Relaxed surfaces of Ca2VWO6 (P21/c)

Miller indices refer to the conventional cell with roughly a = 5.5 Å, b = 5.7 Å, c = 9.6 Å, beta = 124.8°. A slab's termination, or an adsorbate's site, needn't be the most stable one. Unless it was free, the lattice is the bulk crystal's, which may come from another functional.

A (110) slab (12 Ca, 36 O, 6 V and 6 W atoms), relaxed in r2SCAN+U with the first 23 atoms held:
60
Lattice="7.7687 0 0 3.7478 8.6444 0 0 0 25.3498" pbc="T T F"
Ca 2.351 2.498 10.892
Ca 6.149 2.484 10.984
O 3.753 6.766 11.19
O 5.835 8.498 11.15
O 4.407 3.983 11.537
W 3.969 8.631 11.627
V 7.854 8.631 11.627
O 7.553 4.634 11.716
O 6.124 0.119 12.103
O 8.207 1.852 12.063
Ca 5.81 6.133 12.269
Ca 9.609 6.119 12.361
O 3.66 1.671 12.736
O 2.235 3.937 13.205
O 7.551 7.389 13.279
W 4.096 3.441 13.363
V 7.98 3.441 13.363
O 4.388 8.138 13.448
O 5.957 2.946 13.522
O 4.532 5.212 13.99
Ca 6.351 0.764 14.366
Ca 2.381 0.75 14.457
O 9.836 6.764 14.624
O 6.037 1.341 7.63
O 7.413 8.611 7.746
Ca 2.312 4.342 7.768
O 8.323 5.69 8.14
W 4.255 1.626 8.205
O 1.918 1.981 8.32
V 7.807 1.851 8.41
O 3.615 6.287 8.362
O 4.249 3.501 8.484
Ca 9.606 7.635 8.709
Ca 5.569 7.72 8.876
O 7.391 3.339 9.308
O 7.579 0.427 9.733
V 4.025 5.19 9.85
W 7.841 5.213 9.865
O 5.937 5.733 9.864
O 4.283 1.358 10.075
O 2.084 4.637 10.083
O 8.377 6.995 10.521
O 7.812 5.01 14.693
O 8.477 2.217 14.938
V 4.048 6.856 15.119
W 7.939 6.888 15.121
O 3.781 2.945 15.24
O 5.991 7.117 15.269
O 4.465 0.124 15.43
Ca 5.863 4.325 15.784
Ca 2.139 4.5 15.961
O 3.793 8.531 16.364
O 6.244 2.184 16.496
O 4.138 5.709 16.614
V 4.248 1.6 16.679
W 8.189 1.768 16.752
O 7.832 6.516 16.909
O 2.334 0.993 17.035
Ca 5.651 7.457 17.422
O 8.709 3.288 17.558
